Relaxed surfaces of SrZn5 (P6/mmm)

Miller indices refer to the conventional cell with roughly a = 5.5 Å, c = 4.2 Å. A slab's termination, or an adsorbate's site, needn't be the most stable one. Unless it was free, the lattice is the bulk crystal's, which may come from another functional.

A (10-10) slab (3 Sr and 15 Zn atoms), relaxed in r2SCAN with the first 6 atoms held:
18
Lattice="4.2002 0 0 0 5.4766 0 0 0 28.0476" pbc="T T F"
Zn 0 0 12.443
Zn 2.1 1.369 13.233
Zn 2.1 4.107 13.233
Zn 0 2.738 14.024
Sr 0 0 15.605
Zn 2.1 2.738 15.605
Zn 0 2.738 7.789
Zn 0 0 8.195
Zn 2.1 1.374 8.509
Zn 2.1 4.102 8.509
Zn 2.1 0 10.831
Sr 0 2.738 10.812
Zn 0 2.738 17.185
Zn 2.1 1.422 18.002
Zn 2.1 4.055 18.002
Zn 0 0 18.757
Zn 2.1 0 20.199
Sr 0 2.738 20.479

A (10-10) slab (6 Sr and 30 Zn atoms), relaxed in r2SCAN:
36
Lattice="6.9018 0 0 1.7896 6.6657 0 0 0 29.6286" pbc="T T F"
Sr 4.332 3.312 7.774
Zn 7.77 3.294 7.972
Zn 2.04 1.468 9.191
Zn 6.633 5.118 9.241
Zn 4.443 0.839 10.107
Zn 6.585 2.47 10.138
Zn 2.075 4.123 10.133
Zn 4.246 5.781 10.1
Zn 1.786 6.628 10.095
Zn 4.339 3.318 10.988
Sr 2.067 1.603 12.358
Zn 3.039 5.022 12.448
Sr 6.602 5.027 12.428
Zn 5.617 1.624 12.496
Zn 4.306 3.304 13.98
Zn 0.015 0.011 14.116
Zn 4.537 0.833 14.814
Zn 6.697 2.526 14.845
Zn 1.981 4.166 14.814
Zn 4.167 5.806 14.784
Zn 2.157 1.656 15.513
Zn 6.559 5.028 15.648
Zn 3.457 0.042 17.132
Zn 0.924 3.311 17.18
Sr 4.262 3.305 17.2
Sr 0.106 0.064 17.271
Zn 6.525 5.014 18.64
Zn 4.632 0.828 19.522
Zn 2.176 1.704 19.534
Zn 6.619 2.552 19.529
Zn 1.887 4.209 19.496
Zn 4.279 5.862 19.491
Zn 0.133 0.198 20.437
Zn 4.231 3.214 20.387
Zn 3.094 5.038 21.657
Sr 6.532 5.02 21.854

A (11-21) slab (10 Sr and 50 Zn atoms), relaxed in r2SCAN:
60
Lattice="6.9018 0 0 -0.7665 13.7823 0 0 0 26.8693" pbc="T T F"
Zn -0.65 13.681 8.127
Sr 4.647 2.123 8.503
Sr 4.4 8.899 8.586
Zn -0.031 4.461 8.823
Zn 2.098 6.627 8.834
Zn 1.155 2.064 8.864
Zn 4.484 5.51 8.925
Zn 0.93 8.946 8.92
Zn -0.27 11.242 8.864
Zn 4.184 12.47 8.868
Zn 1.785 13.463 8.865
Zn 2.306 4.257 9.843
Zn 2.1 11.148 9.893
Zn 2.625 1.952 11.052
Zn 0.17 3.076 11.139
Zn 4.682 4.13 11.096
Sr -0.025 6.531 11.133
Zn 3.473 6.533 11.14
Zn 2.259 8.824 11.129
Zn -0.179 9.933 11.148
Zn 4.387 11.061 11.081
Sr -0.359 13.417 11.219
Zn 3.094 13.423 11.152
Zn 4.912 1.868 12.29
Zn 4.565 8.752 12.267
Zn 2.744 0.705 13.432
Zn 0.38 1.836 13.434
Sr 2.556 4.111 13.435
Zn 6.007 4.111 13.435
Zn 4.732 6.385 13.435
Zn 2.369 7.517 13.437
Zn 0.018 8.694 13.432
Sr 2.173 11.002 13.435
Zn 5.624 11.002 13.435
Zn 4.328 13.309 13.437
Zn 0.2 6.354 14.579
Zn -0.219 13.252 14.603
Sr 4.704 8.587 15.65
Zn 1.639 1.688 15.73
Sr 5.137 1.69 15.736
Zn 4.942 5.146 15.73
Zn 1.252 8.581 15.718
Zn 4.525 12.071 15.721
Zn 2.086 13.179 15.741
Zn 0.43 4.092 15.773
Zn 2.487 6.27 15.817
Zn -0.042 10.943 15.788
Zn 2.806 3.964 17.026
Zn 2.246 10.855 16.976
Zn 0.628 2.711 17.944
Zn 3.415 13.057 17.949
Zn 3.014 1.594 18.035
Zn 5.143 3.761 18.047
Zn 3.957 6.158 18.005
Zn 2.561 8.54 18.005
Zn 0.161 9.534 18.001
Zn 4.616 10.762 18.005
Sr -0.054 13.105 18.283
Sr 0.466 6.098 18.366
Zn 4.995 8.322 18.743

A (11-20) slab (5 Sr and 25 Zn atoms), relaxed in r2SCAN:
30
Lattice="4.2002 0 0 0 9.4857 0 0 0 29.0914" pbc="T T F"
Zn 2.1 7.404 8.209
Zn 0 8.673 8.18
Zn 2.1 0.37 8.916
Sr 0 4.973 8.873
Zn 0 1.695 9.2
Zn 2.1 2.479 10.306
Zn 2.1 6.846 10.609
Zn 0 3.062 11.695
Sr 0 9.262 11.691
Zn 2.1 4.537 11.849
Zn 0 6.11 11.897
Zn 2.1 2.154 13.134
Zn 2.1 6.937 13.214
Zn 0 1.288 14.546
Sr 0 4.487 14.546
Zn 0 7.716 14.546
Zn 2.1 9.295 14.546
Zn 2.1 6.937 15.877
Zn 2.1 2.154 15.958
Zn 2.1 4.537 17.243
Zn 0 6.11 17.194
Zn 0 3.062 17.396
Sr 0 9.262 17.4
Zn 2.1 6.846 18.483
Zn 2.1 2.479 18.786
Zn 0 1.695 19.892
Zn 2.1 0.37 20.175
Sr 0 4.973 20.218
Zn 2.1 7.404 20.882
Zn 0 8.673 20.911

A (20-21) slab (12 Sr and 60 Zn atoms), relaxed in r2SCAN:
72
Lattice="10.0279 0 0 -2.9909 10.5369 0 0 0 27.7901" pbc="T T F"
Sr 6.943 10.521 7.651
Zn 2.074 9.169 8.448
Zn 3.508 3.817 8.492
Zn -0.515 8.562 8.746
Zn 6.778 0.55 8.803
Zn 1.037 2.991 8.77
Zn 5.942 3.09 8.805
Zn 5.153 5.768 8.793
Zn 4.524 8.36 8.803
Zn 7.12 7.556 8.943
Zn 8.521 2.595 8.959
Sr 1.866 6.242 9.414
Zn 7.465 4.979 9.638
Sr 3.505 0.987 9.681
Zn 5.538 10.107 10.492
Zn 0.246 1.467 10.766
Zn -0.484 4.13 10.825
Zn -1.224 6.788 10.82
Zn -1.998 9.422 10.752
Zn 4.507 4.128 10.881
Zn 3.03 9.395 10.851
Zn 2.005 3.484 11.145
Zn 0.562 8.641 11.156
Sr 5.578 7.175 11.727
Sr 7.014 2.081 11.777
Zn 0.59 5.867 12.411
Zn 2.031 0.574 12.512
Zn 8.067 5.137 12.825
Zn 3.749 2.487 12.887
Zn 3.006 5.135 12.916
Zn 2.292 7.76 12.899
Zn 1.539 10.394 12.881
Zn 6.557 10.407 12.855
Zn 4.087 9.677 13.194
Zn 5.507 4.419 13.27
Sr 0.521 3.012 13.889
Sr -0.962 8.249 13.901
Zn 4.081 6.842 14.52
Zn 5.501 1.584 14.597
Zn 3.031 0.854 14.935
Zn 8.049 0.867 14.909
Zn 7.295 3.501 14.891
Zn 6.581 6.126 14.874
Zn 5.839 8.774 14.903
Zn 1.521 6.124 14.965
Zn 0.52 0.15 15.278
Zn -1.031 5.394 15.379
Sr 2.574 9.18 16.013
Sr 4.009 4.086 16.064
Zn 9.025 2.62 16.634
Zn 7.583 7.777 16.645
Zn 6.558 1.866 16.939
Zn 5.081 7.133 16.909
Zn 1.557 1.839 17.038
Zn 0.783 4.473 16.97
Zn 0.044 7.131 16.966
Zn -0.686 9.794 17.024
Zn 4.05 1.154 17.298
Sr 6.083 10.274 18.11
Zn 2.123 6.281 18.152
Sr 7.722 5.019 18.376
Zn 2.468 3.705 18.847
Zn 1.066 8.665 18.831
Zn 5.801 0.174 18.987
Zn 0.075 2.699 19.044
Zn 5.063 2.901 18.987
Zn 4.435 5.493 18.998
Zn 3.646 8.171 18.985
Zn -1.477 8.269 19.02
Zn 7.514 2.092 19.342
Zn 6.08 7.443 19.298
Sr 2.644 0.74 20.14

A (30-31) slab (16 Sr and 80 Zn atoms), relaxed in r2SCAN:
96
Lattice="10.9532 0 0 2.7383 13.4636 0 0 0 27.2369" pbc="T T F"
Zn 2.724 1.828 7.919
Sr 5.453 3.937 8.295
Sr 10.964 3.928 8.303
Zn 5.484 12.832 8.343
Zn 2.75 8.402 8.531
Zn 8.212 8.383 8.549
Zn 9.574 10.557 8.549
Zn 10.95 12.834 8.487
Zn 4.104 10.597 8.555
Zn 6.861 10.584 8.551
Zn 12.329 10.571 8.554
Zn 2.715 12.741 8.811
Zn 8.242 12.728 8.834
Zn 2.745 5.943 9.248
Zn 8.221 5.887 9.208
Zn 1.258 1.139 9.938
Zn 4.212 1.139 9.925
Zn 6.895 1.174 9.859
Zn 9.531 1.169 9.87
Zn 8.206 3.408 9.862
Zn 2.734 3.452 9.851
Sr 5.475 7.84 9.879
Sr 10.957 7.836 9.87
Zn 2.741 9.799 10.763
Zn 8.215 9.8 10.774
Sr 5.47 11.8 11.274
Sr 10.954 11.775 11.328
Zn 5.518 2.839 11.357
Zn 10.915 2.838 11.37
Zn 1.34 5.06 11.374
Zn 4.135 5.06 11.381
Zn 6.829 5.069 11.383
Zn 9.601 5.068 11.387
Zn 8.22 7.294 11.428
Zn 2.729 7.283 11.488
Zn 5.489 0.264 12.075
Zn 10.939 0.259 12.088
Sr 2.738 2.25 12.796
Sr 8.213 2.251 12.871
Zn 5.473 6.743 12.886
Zn 10.963 6.75 12.883
Zn 4.109 8.98 12.947
Zn 6.838 8.974 12.935
Zn 9.594 8.983 12.938
Zn 2.741 11.232 12.909
Zn 8.194 11.241 12.883
Zn 12.323 8.984 12.951
Zn 5.461 4.225 13.617
Zn 10.968 4.226 13.62
Zn 5.474 10.683 14.328
Zn 4.106 12.935 14.29
Zn 6.845 12.931 14.286
Zn 9.574 12.932 14.299
Zn 12.33 12.941 14.301
Zn 5.467 1.702 14.354
Zn 10.957 1.708 14.35
Sr 2.738 6.201 14.441
Sr 8.217 6.2 14.366
Zn 10.974 10.673 14.354
Zn 5.49 8.193 15.149
Zn 10.941 8.187 15.162
Zn 2.747 1.168 15.748
Zn 8.21 1.157 15.809
Zn 1.342 3.392 15.855
Zn 4.136 3.392 15.862
Zn 6.828 3.383 15.85
Zn 9.601 3.382 15.854
Zn 5.515 5.613 15.866
Zn 10.912 5.612 15.88
Sr 8.214 10.14 15.909
Sr 2.745 10.115 15.963
Zn 5.474 12.116 16.474
Zn 10.953 12.115 16.463
Zn 4.218 7.313 17.299
Zn 12.218 7.313 17.312
Sr 5.473 0.615 17.367
Sr 10.955 0.611 17.358
Zn 2.743 4.999 17.386
Zn 8.224 5.043 17.375
Zn 6.899 7.282 17.367
Zn 9.534 7.278 17.378
Zn 2.731 2.509 17.989
Zn 8.209 2.565 18.028
Zn 5.499 9.174 18.426
Zn 10.926 9.187 18.403
Zn 2.727 0.05 18.706
Zn 8.218 0.068 18.688
Zn 8.218 9.081 18.75
Zn 4.111 11.318 18.682
Zn 6.839 11.344 18.682
Zn 12.307 11.331 18.686
Zn 9.594 11.358 18.688
Sr 5.465 4.523 18.934
Sr 10.977 4.514 18.942
Zn 2.731 9.083 18.894
Zn 2.753 6.623 19.318

A (21-31) slab (14 Sr and 70 Zn atoms), relaxed in r2SCAN:
84
Lattice="10.0279 0 0 -4.0461 13.1973 0 0 0 26.9412" pbc="T T F"
Zn 6.162 11.188 7.902
Zn 4.329 12.778 8.11
Sr 4.909 3.368 8.322
Zn 6.436 6.203 8.254
Sr 2.884 9.948 8.266
Zn 5.983 0.189 8.624
Zn 0.936 0.294 8.63
Zn 3.964 6.747 8.611
Zn -1.152 6.809 8.794
Zn -1.588 11.302 8.888
Zn 3.498 0.567 8.992
Zn 1.447 7.083 8.979
Zn 1.733 2.579 9.444
Zn -0.253 9.152 9.37
Zn 0.16 4.66 9.515
Sr 6.516 8.7 9.989
Sr 8.518 1.915 10.082
Zn 2.613 5.035 10.099
Zn 7.611 5.046 10.156
Zn 0.506 11.665 10.191
Zn 5.43 11.766 10.334
Zn 5.092 5.706 10.7
Zn 2.951 12.217 10.706
Zn 5.279 1.033 11.024
Zn 3.266 7.671 10.954
Zn 3.551 2.902 11.26
Zn 1.535 9.575 11.25
Zn 6.051 3.532 11.739
Sr 2.023 0.131 11.778
Zn 1.013 3.517 11.812
Sr 0.048 6.832 11.81
Zn -1.024 10.109 11.794
Zn 3.977 10.11 11.86
Zn 8.551 4.103 12.419
Zn 6.493 10.672 12.441
Zn 6.81 6.063 12.574
Zn 4.682 12.628 12.707
Zn 7.043 1.417 12.937
Zn 5.061 7.985 12.865
Sr 3.523 5.222 13.429
Zn -0.484 1.924 13.471
Zn 4.53 1.924 13.471
Zn -2.507 8.522 13.471
Zn 2.507 8.522 13.471
Sr 1.491 11.823 13.512
Zn 2.017 2.43 14.004
Zn -0.047 9.06 14.076
Zn 0.332 4.417 14.234
Zn -1.796 10.982 14.367
Zn -1.479 6.373 14.5
Zn -3.537 12.942 14.523
Zn 8.047 0.331 15.129
Zn 1.037 6.935 15.082
Zn 6.038 6.936 15.147
Sr 4.966 10.213 15.132
Zn 3.009 0.316 15.202
Sr 7.037 3.717 15.164
Zn 5.509 0.946 15.681
Zn 3.479 7.47 15.691
Zn 3.781 2.815 15.917
Zn 1.748 9.374 15.987
Zn 2.063 4.828 16.235
Zn -0.078 11.339 16.241
Zn -0.416 5.279 16.607
Zn 4.508 5.38 16.75
Zn -2.597 11.999 16.785
Zn 2.401 12.01 16.842
Sr 0.542 1.933 16.86
Sr -1.502 8.345 16.952
Zn 4.854 12.385 17.426
Zn 7.327 1.268 17.497
Zn 5.267 7.893 17.571
Zn 5.562 3.281 17.949
Zn 3.567 9.962 17.962
Zn 6.602 5.743 18.053
Zn 6.166 10.236 18.148
Zn 8.124 3.554 18.311
Zn 3.077 3.659 18.317
Zn 1.05 10.298 18.33
Sr 4.151 0.48 18.619
Sr 2.13 7.097 18.676
Zn -1.422 10.842 18.687
Zn 0.685 4.267 18.831
Zn -1.148 5.857 19.039

A (21-30) slab (6 Sr and 30 Zn atoms), relaxed in r2SCAN with the first 17 atoms held:
36
Lattice="4.2002 0 0 0 14.4897 0 0 0 27.0521" pbc="T T F"
Sr 0 1.035 11.285
Zn 2.1 8.28 11.285
Zn 0 12.42 11.883
Zn 2.1 3.622 12.182
Zn 2.1 10.867 12.182
Zn 0 9.315 12.48
Sr 0 6.21 13.078
Zn 2.1 13.455 13.078
Zn 0 3.105 13.675
Zn 2.1 1.552 13.974
Zn 2.1 8.797 13.974
Zn 0 0 14.273
Zn 2.1 4.14 14.871
Sr 0 11.385 14.871
Zn 0 8.28 15.468
Zn 2.1 6.727 15.767
Zn 2.1 13.972 15.767
Zn 2.1 12.875 8.025
Zn 0 14.148 8.107
Zn 0 2.378 8.509
Zn 2.1 0.935 8.636
Sr 0 10.59 9.301
Zn 2.1 3.29 9.626
Zn 0 4.656 9.778
Zn 0 7.291 10.217
Zn 2.1 5.821 10.442
Zn 2.1 12.965 10.487
Zn 0 5.235 16.089
Zn 2.1 9.282 16.592
Sr 0 2.134 16.836
Zn 0 13.377 17.136
Zn 2.1 4.743 17.427
Zn 2.1 12 17.436
Zn 0 10.778 18.136
Sr 0 7.316 18.548
Zn 2.1 9.829 19.051

A (21-32) slab (16 Sr and 80 Zn atoms), relaxed in r2SCAN:
96
Lattice="6.9018 0 0 3.5791 23.1871 0 0 0 26.3076" pbc="T T F"
Sr 6.789 0.094 7.689
Zn 3.246 0.025 7.975
Zn 2.232 2.37 8.138
Zn 3.512 13.645 8.317
Zn 8.423 15.168 8.372
Zn 6.739 3.378 8.511
Zn 4.352 4.401 8.559
Zn 6.118 16.209 8.58
Sr 8.314 18.511 8.61
Zn 5.904 20.854 8.557
Zn 4.23 9.014 8.723
Sr 6.613 6.731 8.767
Zn 5 18.476 9.047
Zn 3.194 6.748 9.097
Zn 1.788 9.115 9.462
Zn 3.772 16.006 9.512
Zn 3.71 11.338 9.611
Zn 3.579 20.622 9.561
Zn 8.122 21.72 9.644
Zn 2.055 4.411 9.675
Zn 6.307 9.99 9.768
Sr 6.126 13.441 10.192
Zn 5.692 22.861 10.246
Zn 0.905 1.923 10.461
Sr 4.372 1.954 10.46
Zn 2.561 13.517 10.576
Zn 8.284 15.922 10.795
Zn 6.614 4.248 10.954
Zn 4.213 5.298 11.13
Zn 8.466 11.057 11.102
Zn 5.881 16.869 11.076
Zn 3.424 18.049 11.11
Zn 10.208 22.711 11.126
Zn 1.769 6.419 11.287
Zn 9.152 20.276 11.75
Zn 7.447 8.646 11.842
Sr 3.954 8.738 11.789
Sr 5.757 20.193 11.852
Zn 6.15 10.972 12.218
Zn 7.847 22.517 12.214
Zn 3.736 12.053 12.408
Zn 6.393 6.266 12.502
Zn 8.074 17.847 12.452
Zn 1.987 0.544 12.627
Zn 6.533 1.654 12.717
Zn 8.179 13.078 12.722
Sr 3.523 15.407 13.054
Zn 6.987 15.378 13.066
Zn 5.284 3.88 13.242
Sr 1.846 3.852 13.253
Zn 4.092 6.181 13.586
Zn 5.738 17.605 13.591
Zn 3.381 18.714 13.681
Zn 5.878 12.992 13.805
Zn 4.197 1.411 13.856
Zn 1.632 7.206 13.899
Zn 6.12 8.287 14.089
Zn 8.002 19.928 14.094
Sr 8.316 10.521 14.519
Zn 4.824 10.612 14.466
Sr 10.093 22.252 14.455
Zn 6.697 22.17 14.558
Zn 3.6 12.839 15.02
Zn 1.945 1.209 15.197
Zn 6.39 2.389 15.231
Zn 3.804 8.201 15.206
Zn 8.058 13.961 15.177
Zn 5.642 19.735 15.182
Zn 5.657 15.011 15.354
Zn 3.987 3.336 15.513
Zn 2.807 5.741 15.732
Zn 4.464 17.336 15.847
Sr 7.899 17.304 15.847
Sr 6.145 5.818 16.115
Zn 3.256 19.585 16.062
Zn 5.963 9.268 16.54
Zn 3.314 14.847 16.633
Zn 1.659 7.92 16.696
Zn 7.728 20.726 16.663
Zn 5.369 21.823 16.747
Zn 1.596 3.252 16.795
Zn 3.581 10.144 16.846
Zn 2.175 12.511 17.211
Zn 0.368 0.783 17.261
Sr 5.658 12.527 17.541
Zn 8.04 10.244 17.584
Sr 3.956 0.748 17.698
Zn 6.153 3.049 17.728
Zn 7.919 14.858 17.749
Zn 5.531 15.881 17.797
Zn 9.945 21.592 17.751
Zn 3.847 4.091 17.936
Zn 1.856 5.613 17.991
Zn 3.137 16.888 18.17
Zn 9.024 19.234 18.333
Sr 5.482 19.164 18.618
